Relaxed structures from a DFT study of randomly placed Al atoms on Cu sites in CuAl (C2/m); 12.0 per 100 lattice sites, or 24% of the Cu sites

They can include metastable forms, forms that only their symmetry keeps from distorting, and reference structures, such as a clean host or a free molecule. Many lattices were held, and may come from another functional. Learned potentials proposed many of the starting structures, and made any amorphous part.

A periodic cell (100 Al and 100 Cu atoms), relaxed in PBEsol with the lattice free:
200
Lattice="-1.84 6.0682 11.2173 3.921 12.1452 -5.6087 -14.0772 2.0242 -5.6317" pbc="T T T"
Al -10.089 10.12 -8.662
Al -10.089 14.167 -8.664
Al -8.146 12.146 -8.204
Cu -10.241 8.097 -6.961
Cu -4.243 10.121 -6.952
Cu -10.241 12.145 -6.961
Cu -4.242 14.168 -6.954
Cu -10.241 16.192 -6.963
Cu -11.876 6.072 -6.919
Cu -11.876 10.121 -6.919
Cu -5.876 12.144 -6.912
Al -9.524 6.072 -5.659
Al -3.525 8.096 -5.65
Al -9.524 10.12 -5.66
Al -3.525 12.144 -5.652
Al -9.523 14.168 -5.662
Al -12.628 4.049 -5.599
Al -12.627 8.096 -5.6
Cu -8.077 8.097 -5.624
Al -6.628 10.121 -5.591
Cu -2.077 10.12 -5.616
Cu -8.076 12.144 -5.626
Al -0.629 12.145 -5.584
Al -6.628 14.169 -5.594
Cu -11.914 2.024 -4.295
Cu -10.279 4.049 -4.34
Cu -11.914 6.072 -4.296
Cu -4.28 6.073 -4.33
Cu -10.279 8.097 -4.34
Cu -5.915 8.096 -4.287
Cu -11.914 10.12 -4.296
Cu -4.28 10.121 -4.332
Cu 0.085 10.121 -4.279
Cu -10.279 12.145 -4.341
Cu -5.914 12.144 -4.289
Cu 1.719 12.146 -4.324
Cu -11.913 14.168 -4.298
Cu -4.279 14.169 -4.334
Cu -10.278 16.193 -4.343
Al -8.01 16.19 -3.05
Al -8.011 4.047 -3.047
Al -2.012 6.07 -3.038
Al -8.011 8.095 -3.047
Al -2.011 10.118 -3.039
Al -8.01 12.142 -3.049
Al -2.011 14.166 -3.04
Al -10.037 2.024 -2.822
Al -4.039 4.048 -2.813
Al -10.037 6.072 -2.823
Al 1.961 6.073 -2.805
Al -4.039 8.096 -2.814
Al -10.037 10.12 -2.823
Al 1.961 10.121 -2.806
Al -4.038 12.144 -2.815
Al -10.037 14.168 -2.825
Al -6.068 2.024 -2.587
Al -12.066 4.048 -2.597
Al -6.068 6.072 -2.588
Al -12.066 8.095 -2.598
Al -0.068 8.097 -2.58
Al -6.067 10.12 -2.589
Al -12.066 12.144 -2.598
Al -0.068 12.144 -2.581
Al -6.067 14.168 -2.591
Al -12.066 16.191 -2.6
Cu -8.161 18.215 -1.35
Cu -3.798 2.024 -1.294
Cu -9.797 4.047 -1.304
Cu -2.164 4.048 -1.336
Cu -8.163 6.071 -1.346
Cu -3.798 6.071 -1.295
Cu -9.797 8.095 -1.305
Cu -2.164 8.095 -1.338
Cu -8.162 10.119 -1.347
Cu -3.797 10.119 -1.297
Cu -9.796 12.143 -1.306
Cu -2.163 12.143 -1.339
Cu 2.202 12.144 -1.288
Cu -8.162 14.167 -1.348
Cu -3.797 14.166 -1.298
Cu -9.796 16.191 -1.307
Cu -2.162 16.191 -1.34
Al -13.444 6.07 -0.054
Al -13.443 10.118 -0.055
Cu 0.001 0 0
Cu -5.998 2.023 -0.009
Al -1.446 2.023 -0.035
Cu -11.996 4.047 -0.019
Al -7.445 4.046 -0.045
Al -4.55 4.047 0.024
Cu 0.002 4.047 -0.001
Al -10.548 6.071 0.014
Cu -5.998 6.071 -0.01
Al -1.446 6.071 -0.036
Cu -11.996 8.094 -0.02
Al -7.445 8.094 -0.046
Al -4.549 8.095 0.023
Cu 0.002 8.095 -0.002
Al -10.548 10.119 0.013
Cu -5.997 10.119 -0.011
Al -1.446 10.118 -0.037
Al 1.45 10.12 0.031
Cu -11.996 12.142 -0.021
Al -7.445 12.142 -0.047
Al -4.549 12.143 0.022
Cu 0.002 12.143 -0.003
Al -10.547 14.167 0.012
Cu -5.997 14.166 -0.013
Al -1.445 14.166 -0.038
Al 1.451 14.168 0.029
Cu -11.996 16.19 -0.022
Al -7.444 16.19 -0.048
Al -4.548 16.191 0.02
Al -10.547 18.215 0.011
Cu -3.836 2.023 1.329
Cu -9.835 4.047 1.319
Cu -2.201 4.048 1.284
Cu -8.2 6.072 1.274
Cu -3.835 6.071 1.327
Cu -14.199 8.095 1.264
Cu -9.834 8.095 1.318
Cu -2.201 8.095 1.282
Cu -8.2 10.12 1.274
Cu -3.835 10.119 1.326
Cu -9.834 12.143 1.317
Cu -2.201 12.143 1.281
Cu -8.2 14.167 1.272
Cu -3.835 14.167 1.326
Cu -9.834 16.19 1.315
Cu -2.2 16.191 1.28
Cu -8.199 18.215 1.27
Al 0.068 4.045 2.576
Al -5.931 6.068 2.567
Al -11.93 8.092 2.557
Al 0.068 8.093 2.575
Al -5.931 10.117 2.566
Al -11.93 12.14 2.556
Al 0.068 12.141 2.574
Al -5.931 14.164 2.565
Al 0.069 16.189 2.573
Al -5.93 18.211 2.564
Al -1.96 2.023 2.802
Al -7.958 4.046 2.792
Al -13.957 6.07 2.783
Al -1.959 6.071 2.8
Al -7.958 8.094 2.791
Al -13.957 10.117 2.781
Al -1.959 10.118 2.8
Al -7.958 12.142 2.79
Al -1.958 14.166 2.798
Al -7.957 16.19 2.789
Al -3.988 4.047 3.026
Al -9.987 6.07 3.017
Al -3.988 8.094 3.025
Al -9.987 10.118 3.016
Al -3.988 12.142 3.025
Al -9.987 14.166 3.015
Al -3.987 16.19 3.023
Cu -1.719 4.046 4.318
Cu -7.718 6.069 4.31
Cu -0.084 6.07 4.276
Cu -13.716 8.093 4.3
Cu -6.083 8.094 4.268
Cu -1.718 8.094 4.317
Cu -12.082 10.117 4.257
Cu -7.717 10.118 4.309
Cu -0.084 10.118 4.275
Cu -6.083 12.142 4.267
Cu -1.718 12.142 4.317
Cu -7.717 14.165 4.308
Cu -0.083 14.166 4.274
Cu -1.717 16.19 4.316
Cu -0.083 18.214 4.273
Cu -3.919 4.046 5.605
Cu -9.917 6.069 5.595
Al -5.366 6.069 5.569
Al -2.47 6.07 5.637
Al -11.364 8.092 5.559
Al -8.469 8.093 5.628
Cu -3.918 8.093 5.603
Cu -9.917 10.117 5.593
Al -5.366 10.117 5.568
Al -2.47 10.118 5.636
Al -8.469 12.141 5.627
Cu -3.918 12.141 5.602
Al 0.634 12.141 5.576
Al -2.469 14.165 5.635
Al 0.634 16.189 5.575
Cu -1.756 4.046 6.941
Cu -7.755 6.069 6.933
Cu -6.121 8.094 6.888
Cu -1.756 8.093 6.94
Cu -7.755 10.117 6.931
Cu -0.121 10.118 6.895
Cu -1.756 12.142 6.94
Cu -0.121 14.167 6.895
Al -3.852 8.091 8.18
Al -5.879 6.069 8.406
Al -1.909 6.069 8.639
Al -1.909 10.117 8.638
